Relaxed surfaces of CsInO2 (Pna21)

Miller indices refer to the conventional cell with roughly a = 6.2 Å, b = 9.2 Å, c = 6.0 Å. A slab's termination, or an adsorbate's site, needn't be the most stable one. Unless it was free, the lattice is the bulk crystal's, which may come from another functional.

A (110) slab (12 Cs, 12 In and 24 O atoms), relaxed in r2SCAN with the first 20 atoms held:
48
Lattice="6.1313 0 0 0 10.9545 0 0 0 31.2895" pbc="T T F"
Cs 6.13 6.201 12.545
O 2.784 7.197 12.899
O 5.85 3.246 13.29
Cs 3.065 4.242 13.644
Cs 6.13 9.83 13.806
In 3.151 7.781 14.843
O 2.784 9.796 14.863
In 0.085 2.53 15.174
O 5.145 7.407 15.234
O 2.079 2.029 15.38
O 5.145 0.94 15.909
In 3.151 0.44 16.115
O 2.079 6.517 16.056
O 5.85 4.128 16.427
In 0.085 6.143 16.446
Cs 3.065 4.094 17.484
Cs 6.13 9.682 17.645
O 2.784 10.678 17.999
O 5.85 6.727 18.391
Cs 3.065 7.723 18.745
Cs 2.996 10.29 7.77
O 5.784 9.731 8.112
Cs 6.015 6.877 8.537
O 2.752 6.526 9.656
In 0.021 10.039 10.049
In 3.164 4.649 10.166
O 5.121 4.237 10.278
O 2.041 9.652 10.462
O 2.016 3.228 10.938
In 3.151 8.071 11.076
O 5.143 8.529 11.102
O 5.799 0.776 11.189
In 0.022 2.756 11.302
Cs 3.049 0.688 12.292
Cs 6.114 2.281 18.998
In 3.087 0.213 19.987
O 2.733 2.194 20.1
O 2.078 5.395 20.187
In 0.085 5.852 20.214
O 5.082 10.696 20.352
O 5.107 4.272 20.827
O 2.056 9.687 21.011
In 0.098 9.275 21.124
In 3.087 3.884 21.24
O 5.818 7.397 21.634
Cs 2.95 7.047 22.752
O 2.718 4.192 23.178
Cs 6.062 3.633 23.52

A (100) slab (8 Cs, 8 In and 16 O atoms), relaxed in r2SCAN with the first 14 atoms held:
32
Lattice="6.1313 0 0 0 9.0481 0 0 0 27.5463" pbc="T T F"
In 3.151 1.128 12.029
O 5.145 0.599 12.141
Cs 3.065 5.643 12.132
Cs 6.13 3.405 12.327
O 2.079 8.449 12.318
In 0.085 7.92 12.43
O 2.784 2.782 13.181
O 5.85 7.306 14.365
In 3.151 3.396 15.117
O 5.145 3.925 15.228
Cs 3.065 7.929 15.219
Cs 6.13 1.119 15.415
O 2.079 5.123 15.405
In 0.085 5.652 15.517
Cs 2.946 7.592 7.966
O 5.814 7.319 8.224
Cs 6.055 0.92 9.237
O 2.025 5.115 9.232
O 5.149 3.883 9.337
In 3.185 3.523 9.395
In 0.002 5.734 9.369
O 2.772 1.667 10.014
O 5.934 6.185 11.394
O 2.868 1.661 16.152
O 5.838 6.191 17.532
In 3.068 1.21 18.177
In 0.12 8.047 18.152
O 2.083 8.407 18.209
O 5.091 0.591 18.315
Cs 2.989 5.444 18.31
O 2.748 2.795 19.322
Cs 6.012 3.068 19.58

A (210) slab (16 Cs, 16 In and 32 O atoms), relaxed in r2SCAN with the first 25 atoms held:
64
Lattice="6.1313 0 0 0 19.1208 0 0 0 29.4137" pbc="T T F"
Cs 3.065 17.861 12.457
In 0.085 8.406 12.736
O 2.079 7.868 12.802
O 5.145 6.678 13.021
In 3.151 6.141 13.086
Cs 6.13 15.806 13.365
In 3.151 13.555 13.818
O 5.85 1.035 14.034
Cs 6.13 4.082 14.104
O 5.145 13.09 14.095
O 5.85 9.612 14.37
O 2.784 15.492 14.375
Cs 3.065 1.901 14.641
O 2.079 12.014 14.65
O 2.784 4.948 14.71
In 0.085 11.549 14.926
Cs 3.065 9.297 15.38
O 2.079 18.426 15.724
In 0.085 18.963 15.658
O 5.145 17.235 15.943
In 3.151 16.698 16.008
Cs 6.13 7.243 16.287
In 3.151 4.992 16.741
O 5.145 4.527 17.017
O 5.85 11.593 16.956
Cs 2.914 17.898 7.564
O 5.668 17.687 8.034
In 6.111 16.941 9.791
O 2.024 16.383 9.982
Cs 0 5.916 10.35
In 3.19 14.911 10.6
O 5.163 15.214 10.559
O 5.904 9.242 10.933
Cs 3.048 9.785 10.95
In 3.215 3.046 11.335
Cs 6.07 12.283 11.285
O 5.187 2.702 11.394
O 2.682 4.959 11.39
O 5.915 18.167 11.499
O 2.071 1.484 11.771
O 2.736 13.338 11.752
In 0.06 0.982 11.975
Cs 0.033 14.745 16.904
O 2.136 3.275 17.339
O 5.798 1.029 17.357
In 0.164 2.957 17.395
O 2.721 6.845 17.357
Cs 3.101 12.429 17.496
O 2.84 15.433 17.563
O 2.091 9.847 18.342
Cs 3.012 0.357 18.472
In 0.097 10.268 18.478
O 5.127 8.573 18.634
In 3.106 8.122 18.949
In 3.096 15.489 19.627
O 5.12 14.915 19.871
O 5.828 11.376 20.247
In 0.131 13.318 20.157
O 2.089 13.74 20.192
O 2.816 17.324 20.347
Cs 6.072 17.475 20.81
O 2.755 7.885 20.897
Cs 6.067 7.345 21.115
Cs 2.964 10.808 21.22

A (010) slab (8 Cs, 8 In and 16 O atoms), relaxed in r2SCAN:
32
Lattice="6.1313 0 0 0 6.1751 0 0 0 33.2783" pbc="T T F"
O 5.226 2.874 8.247
Cs 6.085 6.064 8.332
In 3.488 2.658 9.077
O 2.425 1.006 9.539
O 2.816 4.006 10.431
Cs 0.198 3.072 11.014
In 3.121 5.941 11.037
O 5.13 0.033 11.416
O 2.061 6.094 12.788
In 0.045 0.118 13.196
Cs 3.156 2.995 13.312
O 5.907 2.038 13.886
O 5.649 5.109 14.789
In 0.065 3.252 15.5
Cs 3.006 6.126 15.555
O 2.047 3.289 16.069
O 5.112 2.886 17.209
Cs 6.071 0.05 17.723
In 3.13 2.923 17.778
O 2.583 1.066 18.489
O 2.841 4.137 19.392
Cs 0.091 3.18 19.966
In 3.111 6.057 20.082
O 5.126 0.081 20.49
O 2.064 6.142 21.863
In 0.055 0.234 22.241
Cs 3.264 3.103 22.264
O 5.882 2.169 22.847
O 5.491 5.169 23.74
In 0.423 3.517 24.202
Cs 3.019 0.111 24.946
O 2.16 3.302 25.031
